Relaxed point defects in Ba3Sc2Zn2As2O5 (I4/mmm)

Each is one defect in a periodic cell, named by the atoms that it adds and removes. Nearby atoms may have rearranged, and its site needn't be the most stable one. Unless it was free, the lattice is the bulk crystal's, which may come from another functional.

Ba in place of one As atom (As17Ba28O45Sc18Zn18, charge +1), loosely relaxed in r2SCAN:
126
Lattice="12.5574 0 0 0 12.5574 0 6.2787 6.2787 14.2506" pbc="T T T"
O 8.436 0.021 0.018
O 12.542 4.142 0.015
O 0.021 8.435 0.018
O 4.141 12.543 0.015
Sc 4.213 4.212 1.929
Sc 8.337 4.222 1.935
Sc 4.223 8.335 1.935
Sc 8.336 8.335 1.915
Sc 12.561 12.56 1.88
Sc 12.561 4.184 1.985
Sc 12.562 8.384 1.989
Sc 4.185 12.56 1.986
Sc 8.384 12.561 1.989
O 4.206 2.103 2.216
O 8.356 2.11 2.228
O 2.103 4.203 2.215
O 6.277 4.19 2.244
O 10.451 4.217 2.226
O 4.192 6.276 2.246
O 8.366 6.281 2.247
O 10.451 8.345 2.197
O 2.11 8.357 2.231
O 6.281 8.364 2.249
O 4.215 10.451 2.229
O 8.349 10.451 2.197
O 12.563 6.286 2.253
O 6.286 12.561 2.252
O 12.551 2.067 2.381
O 12.561 10.5 2.423
O 2.068 12.552 2.381
O 10.5 12.561 2.424
Ba 2.22 2.218 3.923
Ba 10.319 2.263 3.886
Ba 2.254 10.328 3.892
Ba 10.293 10.29 3.898
Ba 6.279 2.096 3.98
Ba 2.096 6.277 3.98
Ba 6.278 6.277 3.973
Ba 10.465 6.282 3.977
Ba 6.285 10.465 3.976
Ba 12.49 12.479 4.855
As 12.572 4.127 5.668
As 4.195 4.194 5.694
As 8.362 4.203 5.668
As 4.202 8.362 5.67
As 8.361 8.359 5.705
As 12.528 8.465 5.67
As 8.47 12.529 5.673
As 4.136 12.573 5.665
Zn 10.489 4.138 7.127
Zn 6.29 4.187 7.142
Zn 4.187 6.289 7.142
Zn 12.55 6.284 7.11
Zn 14.625 8.426 7.121
Zn 4.14 10.49 7.125
Zn 6.288 12.553 7.109
Zn 8.427 14.626 7.121
Zn 14.657 4.201 7.186
Zn 8.371 6.27 7.154
Zn 6.271 8.37 7.153
Zn 10.453 8.36 7.203
Zn 8.362 10.453 7.201
Zn 14.606 12.809 7.228
Zn 12.805 14.599 7.233
Zn 4.202 14.657 7.186
Zn 12.309 10.508 7.297
Zn 10.514 12.312 7.298
As 14.571 10.555 8.539
As 10.551 14.571 8.545
As 10.468 6.235 8.609
As 6.277 6.278 8.628
As 14.64 6.326 8.596
As 6.235 10.47 8.607
As 6.327 14.641 8.597
As 14.784 14.785 8.84
As 10.318 10.321 8.878
Ba 12.558 12.557 10.245
Ba 8.311 8.311 10.307
Ba 12.557 8.352 10.296
Ba 16.724 8.389 10.26
Ba 8.352 12.558 10.296
Ba 16.757 12.564 10.289
Ba 8.389 16.724 10.258
Ba 12.563 16.759 10.288
Ba 16.787 16.787 10.293
O 8.371 6.253 12.01
O 16.741 6.296 11.999
O 10.448 8.349 12.044
O 6.252 8.371 12.01
O 14.656 8.377 12.007
O 8.349 10.449 12.045
O 12.553 10.462 11.981
O 16.736 10.46 12.005
O 10.461 12.553 11.981
O 14.649 12.56 11.974
O 8.377 14.657 12.009
O 12.56 14.652 11.973
O 16.762 14.665 12.047
O 6.294 16.741 11.999
O 10.459 16.737 12.008
O 14.664 16.763 12.048
O 12.559 6.276 12.053
O 6.275 12.559 12.052
Sc 6.276 6.276 12.225
Sc 10.457 10.456 12.207
Sc 14.637 10.478 12.231
Sc 10.479 14.636 12.231
Sc 14.654 14.653 12.203
Sc 10.463 6.271 12.277
Sc 14.655 6.286 12.28
Sc 6.271 10.462 12.277
Sc 6.286 14.655 12.279
Ba 12.553 12.552 14.143
O 6.267 6.267 14.206
Ba 8.405 8.405 14.173
Ba 12.552 8.372 14.231
Ba 16.718 8.407 14.159
O 10.477 10.478 14.21
O 14.631 10.485 14.217
Ba 8.374 12.551 14.229
Ba 16.746 12.566 14.231
O 10.485 14.632 14.217
O 14.625 14.626 14.201
Ba 8.407 16.716 14.158
Ba 12.566 16.745 14.231
Ba 16.705 16.704 14.168

Ba in place of one As atom (As17Ba28O45Sc18Zn18, charge +3), loosely relaxed in r2SCAN:
126
Lattice="12.5574 0 0 0 12.5574 0 6.2787 6.2787 14.2506" pbc="T T T"
O 12.558 4.098 0.019
O 12.558 8.455 0.019
O 4.099 12.558 0.019
O 8.458 12.558 0.02
Sc 12.556 12.555 1.841
Sc 4.223 4.221 1.923
Sc 8.335 4.221 1.92
Sc 4.224 8.332 1.918
Sc 8.333 8.332 1.92
Sc 12.558 4.173 1.985
Sc 12.557 8.382 1.985
Sc 4.174 12.557 1.985
Sc 8.384 12.557 1.986
O 4.209 2.103 2.212
O 8.347 2.103 2.211
O 2.104 4.207 2.214
O 6.279 4.186 2.247
O 10.454 4.209 2.21
O 4.188 6.278 2.247
O 8.371 6.277 2.247
O 2.105 8.347 2.213
O 10.452 8.344 2.21
O 6.278 8.368 2.247
O 4.21 10.452 2.21
O 8.347 10.451 2.211
O 12.561 6.277 2.252
O 6.279 12.558 2.251
O 12.559 2.035 2.474
O 12.555 10.516 2.47
O 2.037 12.557 2.469
O 10.519 12.554 2.476
Ba 2.278 2.273 3.888
Ba 10.284 2.277 3.884
Ba 2.271 10.29 3.885
Ba 10.28 10.277 3.884
Ba 6.275 2.098 3.962
Ba 2.099 6.275 3.963
Ba 6.279 6.277 3.959
Ba 10.463 6.276 3.96
Ba 6.278 10.462 3.959
Ba 12.559 12.541 4.689
As 12.566 4.037 5.68
As 4.21 4.21 5.682
As 8.36 4.208 5.68
As 4.207 8.358 5.681
As 8.355 8.353 5.678
As 12.56 8.525 5.68
As 4.035 12.566 5.679
As 8.522 12.559 5.68
Zn 10.467 4.184 7.127
Zn 14.662 4.184 7.131
Zn 8.358 6.281 7.15
Zn 6.282 8.357 7.15
Zn 10.462 8.369 7.126
Zn 14.66 8.373 7.132
Zn 4.183 10.467 7.126
Zn 8.369 10.462 7.126
Zn 4.185 14.662 7.131
Zn 8.374 14.661 7.131
Zn 6.287 4.2 7.152
Zn 4.2 6.286 7.152
Zn 12.564 6.274 7.192
Zn 6.28 12.565 7.19
Zn 12.554 14.606 7.35
Zn 12.567 10.496 7.354
Zn 10.499 12.572 7.355
Zn 14.613 12.562 7.353
As 6.279 6.279 8.641
As 10.473 6.278 8.594
As 14.644 6.279 8.599
As 6.276 10.474 8.593
As 6.277 14.644 8.599
As 10.442 10.445 8.681
As 14.674 10.445 8.69
As 10.439 14.679 8.696
As 14.671 14.674 8.692
Ba 12.555 8.343 10.322
Ba 8.368 8.368 10.276
Ba 16.746 8.365 10.277
Ba 8.343 12.555 10.321
Ba 12.556 12.556 10.29
Ba 16.768 12.558 10.322
Ba 8.363 16.746 10.277
Ba 16.745 16.744 10.28
Ba 12.557 16.768 10.319
O 8.371 6.278 11.973
O 16.741 6.278 11.976
O 6.276 8.372 11.973
O 10.449 8.364 12.015
O 14.659 8.364 12.017
O 8.364 10.451 12.015
O 12.555 10.462 11.973
O 16.747 10.451 12.018
O 10.461 12.555 11.972
O 14.649 12.556 11.973
O 8.363 14.66 12.018
O 12.556 14.651 11.972
O 16.747 14.663 12.02
O 6.276 16.741 11.977
O 10.449 16.748 12.018
O 14.66 16.749 12.019
O 12.556 6.277 12.073
O 6.276 12.555 12.072
Sc 6.278 6.279 12.198
Sc 10.47 10.47 12.224
Sc 14.641 10.471 12.222
Sc 10.471 14.641 12.22
Sc 14.641 14.641 12.223
Sc 10.455 6.277 12.28
Sc 14.657 6.278 12.282
Sc 6.277 10.455 12.281
Sc 6.278 14.657 12.281
Ba 8.411 8.411 14.138
Ba 16.701 8.413 14.141
Ba 8.413 16.7 14.139
Ba 16.7 16.699 14.141
O 6.276 6.279 14.182
Ba 12.556 8.367 14.236
O 10.482 10.482 14.209
O 14.628 10.484 14.207
Ba 8.368 12.556 14.235
Ba 12.556 12.555 14.152
Ba 16.746 12.556 14.236
O 10.483 14.628 14.206
O 14.627 14.628 14.208
Ba 12.557 16.745 14.235

Ba in place of one As atom (As17Ba28O45Sc18Zn18, charge +5), loosely relaxed in r2SCAN:
126
Lattice="12.5574 0 0 0 12.5574 0 6.2787 6.2787 14.2506" pbc="T T T"
Ba 6.279 2.086 0.003
O 12.559 4.117 0.01
Ba 2.086 6.279 0.005
Ba 10.473 6.28 0.004
O 12.56 8.438 0.012
Ba 6.279 10.472 0.005
O 4.12 12.558 0.01
O 8.441 12.558 0.012
Sc 4.204 4.203 1.934
Sc 8.356 4.204 1.933
Sc 4.203 8.357 1.932
Sc 8.357 8.356 1.934
Sc 12.558 12.558 1.942
Sc 12.559 4.177 1.973
Sc 12.559 8.382 1.975
Sc 4.177 12.558 1.973
Sc 8.383 12.558 1.975
O 4.191 2.098 2.225
O 8.373 2.099 2.225
O 2.099 4.188 2.223
O 6.281 4.185 2.209
O 10.462 4.189 2.224
O 4.188 6.28 2.21
O 8.376 6.28 2.209
O 12.56 6.28 2.225
O 2.099 8.369 2.227
O 6.28 8.373 2.209
O 10.462 8.369 2.227
O 4.193 10.462 2.227
O 8.372 10.462 2.225
O 6.281 12.56 2.226
O 12.558 2.068 2.397
O 12.557 10.491 2.397
O 2.069 12.559 2.396
O 10.492 12.558 2.4
Ba 6.281 2.117 3.897
Ba 2.192 2.194 3.863
Ba 10.368 2.193 3.865
Ba 2.115 6.275 3.896
Ba 6.282 6.276 3.895
Ba 10.444 6.277 3.898
Ba 2.192 10.369 3.86
Ba 6.282 10.446 3.896
Ba 10.365 10.367 3.866
As 4.223 4.223 5.58
As 8.33 4.224 5.581
As 12.559 4.194 5.568
As 4.224 8.33 5.581
As 8.33 8.329 5.579
As 12.556 8.362 5.568
As 4.196 12.559 5.569
As 8.364 12.557 5.565
Ba 12.56 12.573 6.073
Zn 10.353 4.281 7.021
Zn 14.76 4.283 7.027
Zn 10.353 8.257 7.017
Zn 14.758 8.257 7.027
Zn 4.283 10.353 7.022
Zn 8.256 10.355 7.015
Zn 4.284 14.761 7.027
Zn 8.258 14.759 7.026
Zn 6.276 4.244 7.119
Zn 4.244 6.275 7.12
Zn 8.312 6.277 7.121
Zn 6.277 8.311 7.122
Zn 12.566 6.28 7.181
Zn 6.283 12.566 7.18
Zn 12.555 9.794 7.457
Zn 9.794 12.555 7.456
Zn 15.329 12.556 7.464
Zn 12.556 15.331 7.466
As 10.483 10.484 8.506
As 14.625 10.485 8.509
As 10.485 14.625 8.512
As 14.623 14.622 8.513
As 6.279 6.278 8.626
As 10.461 6.272 8.57
As 14.658 6.272 8.578
As 6.272 10.461 8.57
As 6.272 14.659 8.578
Ba 8.368 8.367 10.292
Ba 16.747 8.366 10.294
Ba 12.554 12.557 10.328
Ba 8.367 16.747 10.29
Ba 16.747 16.746 10.297
Ba 12.555 8.318 10.399
Ba 8.319 12.557 10.399
Ba 16.795 12.557 10.403
Ba 12.556 16.795 10.403
O 8.367 6.278 11.975
O 16.747 6.279 11.979
O 6.278 8.367 11.973
O 10.453 8.367 11.986
O 14.657 8.367 11.986
O 8.367 10.455 11.986
O 12.557 10.462 11.96
O 16.747 10.455 11.988
O 10.46 12.557 11.962
O 14.652 12.557 11.961
O 8.367 14.66 11.985
O 12.557 14.654 11.963
O 16.748 14.661 11.991
O 6.279 16.747 11.98
O 10.452 16.747 11.987
O 14.659 16.747 11.991
O 12.557 6.278 12.06
O 6.278 12.557 12.06
Sc 6.278 6.28 12.254
Sc 10.438 6.279 12.29
Sc 14.677 6.279 12.292
Sc 6.279 10.437 12.29
Sc 10.466 10.466 12.259
Sc 14.648 10.466 12.259
Sc 10.466 14.648 12.258
Sc 14.649 14.648 12.261
Sc 6.279 14.676 12.291
O 6.278 6.281 14.242
Ba 8.389 8.388 14.198
Ba 16.727 8.389 14.197
O 10.469 10.467 14.221
O 14.646 10.468 14.221
Ba 12.558 12.558 14.215
O 10.466 14.648 14.22
O 14.648 14.647 14.222
Ba 8.389 16.727 14.203
Ba 16.728 16.727 14.202

Ba in place of one As atom (As17Ba28O45Sc18Zn18, charge -1), loosely relaxed in r2SCAN:
126
Lattice="12.5574 0 0 0 12.5574 0 6.2787 6.2787 14.2506" pbc="T T T"
O 12.552 4.152 0.018
O 8.396 12.559 0.013
Sc 4.214 4.208 1.939
Sc 4.245 8.31 1.897
Sc 8.341 8.337 1.931
Sc 12.553 12.56 1.854
Sc 8.357 4.197 1.962
Sc 12.546 4.194 1.996
Sc 12.547 8.382 1.963
Sc 4.176 12.568 1.963
Sc 8.36 12.568 1.99
O 4.191 2.106 2.222
O 8.361 2.098 2.249
O 2.103 4.22 2.221
O 6.281 4.187 2.246
O 4.21 6.268 2.246
O 8.369 6.274 2.246
O 2.122 8.319 2.16
O 6.286 8.343 2.246
O 10.445 8.366 2.219
O 4.24 10.434 2.161
O 8.33 10.45 2.216
O 10.457 4.196 2.253
O 12.548 6.29 2.252
O 12.571 10.479 2.275
O 2.078 12.54 2.28
O 10.48 12.548 2.345
O 6.266 12.565 2.253
O 12.559 2.07 2.358
Ba 2.324 10.238 3.821
Ba 2.17 2.255 3.933
Ba 10.284 10.377 3.927
Ba 6.265 2.085 3.996
Ba 10.388 2.172 3.998
Ba 2.088 6.297 3.983
Ba 6.289 6.27 3.991
Ba 10.469 6.295 3.996
Ba 6.261 10.47 3.987
Ba 12.762 12.316 4.779
As 4.181 4.183 5.705
As 8.377 4.195 5.696
As 12.569 4.318 5.669
As 4.203 8.359 5.724
As 8.373 8.383 5.708
As 12.574 8.665 5.669
As 3.914 12.548 5.672
As 8.264 12.563 5.673
Zn 12.563 14.475 6.927
Zn 10.658 12.575 6.977
Zn 6.289 4.174 7.14
Zn 8.391 6.286 7.15
Zn 12.562 6.401 7.058
Zn 6.158 12.556 7.056
Zn 10.533 4.132 7.166
Zn 14.594 4.133 7.182
Zn 4.178 6.269 7.166
Zn 6.297 8.386 7.172
Zn 10.518 8.443 7.177
Zn 14.618 8.455 7.194
Zn 4.108 10.507 7.192
Zn 8.437 10.55 7.178
Zn 4.129 14.615 7.187
Zn 8.427 14.609 7.17
Zn 14.408 12.585 7.336
Zn 12.567 10.732 7.361
As 6.284 6.269 8.64
As 10.488 6.28 8.587
As 14.637 6.285 8.592
As 6.276 10.484 8.594
As 6.279 14.636 8.587
As 10.467 14.647 8.667
As 10.436 10.415 8.764
As 14.728 10.392 8.846
As 14.703 14.683 8.759
Ba 12.552 12.563 10.234
Ba 8.382 16.726 10.249
Ba 8.366 8.364 10.264
Ba 12.555 8.356 10.285
Ba 16.76 8.35 10.285
Ba 8.368 12.556 10.256
Ba 16.756 12.556 10.287
Ba 12.556 16.742 10.256
Ba 16.749 16.745 10.267
O 8.375 6.268 11.982
O 12.557 6.269 12.032
O 16.737 6.268 12.002
O 6.284 8.371 12
O 10.453 8.359 12.043
O 8.364 10.453 12.034
O 12.557 10.458 12.009
O 10.461 12.549 11.986
O 6.283 12.551 12.035
O 14.651 12.552 12.005
O 12.56 14.648 11.982
O 8.369 14.652 12.016
O 16.75 14.656 12.043
O 6.283 16.734 11.984
O 10.456 16.739 12.013
O 14.655 16.745 12.031
O 14.655 8.357 12.055
O 16.752 10.452 12.057
Sc 6.278 6.275 12.198
Sc 10.464 10.46 12.213
Sc 14.652 10.458 12.222
Sc 10.474 14.637 12.2
Sc 14.65 14.646 12.212
Sc 10.465 6.274 12.252
Sc 14.648 6.272 12.27
Sc 6.28 10.459 12.273
Sc 6.279 14.645 12.253
Ba 12.572 12.533 14.143
O 6.265 6.291 14.176
O 10.439 6.278 14.242
Ba 8.402 8.395 14.176
Ba 12.556 8.376 14.217
Ba 16.709 8.4 14.181
O 10.475 10.476 14.218
O 14.644 10.466 14.232
Ba 8.37 12.551 14.214
Ba 16.738 12.554 14.218
O 10.497 14.614 14.191
O 14.631 14.633 14.213
O 6.275 14.673 14.242
Ba 8.395 16.717 14.159
Ba 12.559 16.742 14.214
Ba 16.715 16.711 14.175

Ba in place of one As atom (As17Ba28O45Sc18Zn18, charge +2, atomic moments summing to 0.5 μB), loosely relaxed in r2SCAN:
126
Lattice="12.5574 0 0 0 12.5574 0 6.2787 6.2787 14.2506" pbc="T T T"
O 8.444 0.012 0.021
O 12.551 4.126 0.018
O 0.012 8.443 0.02
O 4.126 12.552 0.018
Sc 4.214 4.214 1.929
Sc 8.335 4.221 1.929
Sc 4.223 8.333 1.928
Sc 8.33 8.33 1.914
Sc 12.558 12.557 1.856
Sc 12.56 4.18 1.986
Sc 12.561 8.382 1.989
Sc 4.18 12.559 1.986
Sc 8.382 12.56 1.989
O 4.201 2.102 2.22
O 8.357 2.107 2.222
O 2.102 4.199 2.221
O 6.276 4.186 2.245
O 10.452 4.208 2.219
O 4.188 6.275 2.246
O 8.366 6.278 2.248
O 10.45 8.348 2.201
O 2.107 8.355 2.221
O 6.279 8.365 2.249
O 8.35 10.449 2.201
O 4.211 10.451 2.218
O 12.561 6.282 2.253
O 6.283 12.56 2.253
O 12.552 2.051 2.414
O 12.559 10.507 2.445
O 2.052 12.55 2.414
O 10.508 12.557 2.446
Ba 2.24 2.239 3.917
Ba 10.303 2.27 3.895
Ba 2.273 10.3 3.893
Ba 10.283 10.282 3.894
Ba 6.277 2.091 3.969
Ba 2.092 6.278 3.968
Ba 6.277 6.276 3.966
Ba 10.467 6.278 3.964
Ba 6.277 10.467 3.965
Ba 12.488 12.486 4.785
As 12.573 4.087 5.68
As 4.195 4.195 5.69
As 8.36 4.206 5.672
As 4.206 8.36 5.671
As 8.358 8.357 5.698
As 12.542 8.506 5.676
As 8.505 12.541 5.677
As 4.086 12.573 5.68
Zn 6.288 4.193 7.143
Zn 10.478 4.162 7.123
Zn 4.193 6.288 7.142
Zn 12.56 6.287 7.138
Zn 14.644 8.413 7.119
Zn 4.163 10.477 7.122
Zn 6.287 12.56 7.139
Zn 8.413 14.644 7.119
Zn 14.661 4.193 7.17
Zn 8.368 6.275 7.154
Zn 6.275 8.367 7.153
Zn 10.459 8.371 7.17
Zn 8.371 10.459 7.17
Zn 4.193 14.661 7.171
Zn 12.435 10.516 7.334
Zn 10.518 12.437 7.334
Zn 14.578 12.694 7.286
Zn 12.691 14.577 7.286
As 6.278 6.278 8.633
As 10.478 6.256 8.595
As 14.643 6.312 8.588
As 6.255 10.477 8.594
As 14.623 10.508 8.617
As 6.311 14.642 8.588
As 10.505 14.625 8.62
As 10.387 10.387 8.781
As 14.729 14.731 8.771
Ba 8.345 8.345 10.292
Ba 12.559 8.348 10.309
Ba 16.733 8.382 10.271
Ba 8.349 12.559 10.309
Ba 12.558 12.558 10.275
Ba 16.763 12.56 10.302
Ba 8.382 16.732 10.271
Ba 12.56 16.763 10.302
Ba 16.765 16.765 10.287
O 8.37 6.268 11.993
O 16.741 6.287 11.986
O 6.266 8.371 11.993
O 10.45 8.356 12.025
O 14.655 8.37 12.01
O 8.356 10.452 12.025
O 12.554 10.463 11.981
O 16.743 10.459 12.01
O 10.462 12.554 11.981
O 14.649 12.557 11.974
O 8.37 14.656 12.011
O 12.557 14.65 11.974
O 16.755 14.663 12.031
O 6.285 16.741 11.985
O 10.458 16.743 12.011
O 14.661 16.756 12.031
O 12.558 6.277 12.059
O 6.275 12.558 12.059
Sc 6.276 6.276 12.209
Sc 10.462 10.461 12.218
Sc 14.642 10.472 12.229
Sc 10.473 14.641 12.228
Sc 14.648 14.648 12.213
Sc 10.459 6.275 12.279
Sc 14.657 6.282 12.282
Sc 6.275 10.459 12.279
Sc 6.282 14.657 12.281
Ba 16.709 8.41 14.147
Ba 8.411 16.708 14.145
O 6.267 6.268 14.191
Ba 8.409 8.408 14.161
Ba 12.554 8.371 14.233
O 10.476 10.477 14.212
O 14.631 10.483 14.214
Ba 8.372 12.553 14.232
Ba 12.552 12.551 14.154
Ba 16.745 12.562 14.233
O 10.483 14.631 14.214
O 14.623 14.624 14.204
Ba 12.562 16.744 14.231
Ba 16.701 16.7 14.152

Ba in place of one As atom (As17Ba28O45Sc18Zn18, charge +4, atomic moments summing to 0.5 μB), loosely relaxed in r2SCAN:
126
Lattice="12.5574 0 0 0 12.5574 0 6.2787 6.2787 14.2506" pbc="T T T"
Ba 6.279 2.084 0.002
O 12.558 4.124 0.009
Ba 2.084 6.279 0.002
Ba 10.474 6.28 0.003
O 12.56 8.433 0.011
Ba 6.28 10.474 0.003
O 4.126 12.557 0.009
O 8.434 12.559 0.01
Sc 4.198 4.197 1.94
Sc 8.363 4.197 1.941
Sc 4.197 8.363 1.941
Sc 8.363 8.363 1.941
Sc 12.558 12.558 1.937
Sc 12.559 4.176 1.977
Sc 12.559 8.383 1.979
Sc 4.177 12.558 1.978
Sc 8.384 12.559 1.979
O 4.187 2.097 2.228
O 8.375 2.097 2.23
O 2.097 4.184 2.229
O 6.28 4.187 2.204
O 10.464 4.186 2.228
O 4.189 6.28 2.204
O 8.374 6.28 2.205
O 12.561 6.28 2.214
O 2.098 8.376 2.233
O 6.28 8.373 2.204
O 10.464 8.374 2.23
O 4.185 10.463 2.232
O 8.377 10.463 2.23
O 6.28 12.558 2.215
O 12.559 2.068 2.378
O 12.559 10.491 2.376
O 2.069 12.558 2.376
O 10.492 12.558 2.379
Ba 6.279 2.116 3.904
Ba 2.177 2.173 3.888
Ba 10.383 2.178 3.888
Ba 2.117 6.277 3.904
Ba 6.279 6.28 3.902
Ba 10.445 6.278 3.903
Ba 2.17 10.39 3.895
Ba 6.279 10.444 3.903
Ba 10.389 10.384 3.89
As 4.219 4.219 5.583
As 8.336 4.223 5.581
As 12.559 4.243 5.563
As 4.223 8.335 5.582
As 8.339 8.338 5.58
As 12.557 8.31 5.557
As 4.245 12.559 5.561
As 8.312 12.556 5.559
Ba 12.553 12.556 6.248
Zn 10.36 4.284 7.042
Zn 14.752 4.283 7.045
Zn 10.362 8.264 7.042
Zn 14.752 8.262 7.038
Zn 4.284 10.36 7.041
Zn 8.263 10.361 7.042
Zn 4.283 14.753 7.046
Zn 8.262 14.752 7.04
Zn 6.279 4.24 7.115
Zn 4.241 6.278 7.117
Zn 8.326 6.282 7.117
Zn 12.557 6.282 7.13
Zn 6.282 8.324 7.118
Zn 6.281 12.558 7.131
Zn 12.554 9.805 7.395
Zn 9.8 12.551 7.404
Zn 15.307 12.553 7.402
Zn 12.555 15.307 7.406
As 10.479 10.476 8.503
As 14.63 10.476 8.496
As 10.475 14.63 8.496
As 14.632 14.631 8.502
As 6.282 6.28 8.619
As 10.464 6.274 8.581
As 14.652 6.276 8.579
As 6.274 10.464 8.58
As 6.276 14.652 8.58
Ba 8.367 8.368 10.286
Ba 16.746 8.367 10.286
Ba 12.557 12.554 10.331
Ba 8.367 16.747 10.287
Ba 16.746 16.747 10.288
Ba 12.557 8.324 10.38
Ba 8.322 12.556 10.382
Ba 16.79 12.557 10.381
Ba 12.557 16.791 10.381
O 8.368 6.278 11.979
O 16.746 6.28 11.982
O 6.276 8.368 11.978
O 10.454 8.368 11.989
O 14.657 8.368 11.989
O 8.368 10.455 11.99
O 12.557 10.461 11.967
O 16.745 10.455 11.99
O 10.46 12.557 11.967
O 14.653 12.557 11.967
O 8.368 14.658 11.989
O 12.557 14.653 11.967
O 16.746 14.66 11.993
O 6.278 16.746 11.982
O 10.454 16.745 11.99
O 14.659 16.746 11.994
O 12.557 6.278 12.053
O 6.276 12.557 12.054
Sc 6.279 6.279 12.248
Sc 10.441 6.278 12.286
Sc 14.674 6.279 12.288
Sc 6.278 10.441 12.286
Sc 10.465 10.465 12.262
Sc 14.649 10.465 12.263
Sc 10.465 14.649 12.263
Sc 14.65 14.65 12.264
Sc 6.279 14.674 12.288
O 6.279 6.279 14.235
Ba 8.386 8.385 14.208
Ba 16.729 8.386 14.21
O 10.464 10.463 14.225
O 14.651 10.463 14.225
Ba 12.558 12.559 14.229
O 10.462 14.652 14.226
O 14.652 14.651 14.226
Ba 8.386 16.729 14.209
Ba 16.73 16.729 14.211

Ba in place of one Sc atom (As18Ba28O45Sc17Zn18, charge -1), loosely relaxed in r2SCAN:
126
Lattice="12.5574 0 0 0 12.5574 0 6.2787 6.2787 14.2506" pbc="T T T"
Sc 4.199 4.199 1.919
Sc 8.356 4.2 1.921
Sc 4.199 8.357 1.921
Sc 8.356 8.356 1.922
Sc 12.557 4.244 1.956
Sc 12.557 8.307 1.958
Sc 4.244 12.557 1.956
Sc 8.309 12.557 1.957
Ba 12.552 12.555 2.149
O 4.259 2.135 2.173
O 8.301 2.136 2.166
O 6.277 4.222 2.244
O 2.135 4.259 2.172
O 10.421 4.258 2.169
O 4.223 6.278 2.241
O 8.336 6.279 2.242
O 2.135 8.3 2.166
O 6.278 8.335 2.241
O 10.421 8.299 2.169
O 4.258 10.422 2.172
O 8.301 10.421 2.168
O 12.556 6.276 2.341
O 6.277 12.556 2.338
O 12.552 2.418 2.627
O 12.553 10.132 2.634
O 2.416 12.552 2.625
O 10.13 12.555 2.641
Ba 6.284 2.121 3.949
Ba 2.12 6.286 3.948
Ba 2.163 2.166 3.993
Ba 10.384 2.17 4.007
Ba 6.282 6.282 3.954
Ba 10.433 6.281 3.952
Ba 2.168 10.382 4.003
Ba 6.281 10.433 3.951
Ba 10.381 10.384 4.014
As 4.199 4.201 5.712
As 8.365 4.199 5.716
As 12.561 4.221 5.718
As 12.556 8.34 5.716
As 4.198 8.364 5.716
As 8.36 8.36 5.71
As 4.222 12.564 5.717
As 8.34 12.559 5.716
As 12.56 12.562 5.713
Zn 12.556 10.466 7.136
Zn 10.464 12.558 7.138
Zn 14.659 12.56 7.136
Zn 12.558 14.66 7.138
Zn 6.284 4.192 7.17
Zn 10.48 4.201 7.175
Zn 14.645 4.2 7.174
Zn 4.191 6.285 7.17
Zn 8.373 6.283 7.168
Zn 12.56 6.281 7.182
Zn 6.282 8.374 7.168
Zn 10.476 8.36 7.169
Zn 14.637 8.359 7.168
Zn 4.201 10.481 7.172
Zn 8.359 10.478 7.168
Zn 6.282 12.562 7.182
Zn 4.2 14.647 7.174
Zn 8.358 14.64 7.17
As 6.28 6.282 8.649
As 10.459 10.46 8.639
As 14.652 10.462 8.635
As 10.46 14.653 8.638
As 14.653 14.654 8.64
As 10.454 6.282 8.666
As 14.663 6.28 8.664
As 6.28 10.456 8.664
As 6.278 14.664 8.666
Ba 8.381 8.383 10.247
Ba 16.732 8.384 10.246
Ba 12.549 12.553 10.228
Ba 8.381 16.734 10.25
Ba 16.732 16.733 10.248
Ba 12.551 8.363 10.268
Ba 8.365 12.555 10.269
Ba 16.75 12.554 10.273
Ba 12.551 16.751 10.27
O 8.394 6.28 11.916
O 16.712 6.28 11.905
O 6.276 8.399 11.905
O 12.555 10.464 11.937
O 10.461 12.557 11.94
O 14.643 12.557 11.935
O 12.555 14.648 11.936
O 6.276 16.717 11.917
O 12.555 6.278 11.982
O 10.456 8.379 12.004
O 14.65 8.379 12.004
O 8.378 10.46 12.004
O 16.732 10.459 12.008
O 6.277 12.557 11.98
O 8.377 14.655 12.005
O 16.732 14.655 12.006
O 10.456 16.734 12.007
O 14.65 16.733 12.006
Sc 6.275 6.28 12.1
Sc 10.465 6.279 12.225
Sc 14.645 6.278 12.224
Sc 6.277 10.467 12.223
Sc 10.478 10.479 12.204
Sc 14.632 10.48 12.205
Sc 6.276 14.646 12.226
Sc 10.478 14.634 12.204
Sc 14.632 14.633 12.206
O 6.261 6.296 14
Ba 8.402 8.404 14.117
Ba 16.713 8.402 14.109
Ba 8.408 16.708 14.112
Ba 16.708 16.71 14.106
O 10.411 6.279 14.205
O 14.704 6.278 14.204
Ba 12.555 8.396 14.223
O 6.278 10.413 14.203
O 10.503 10.503 14.185
O 14.605 10.507 14.186
Ba 8.396 12.554 14.221
Ba 12.555 12.556 14.227
Ba 16.718 12.555 14.219
O 10.501 14.613 14.186
O 14.608 14.609 14.187
O 6.277 14.702 14.206
Ba 12.555 16.718 14.22
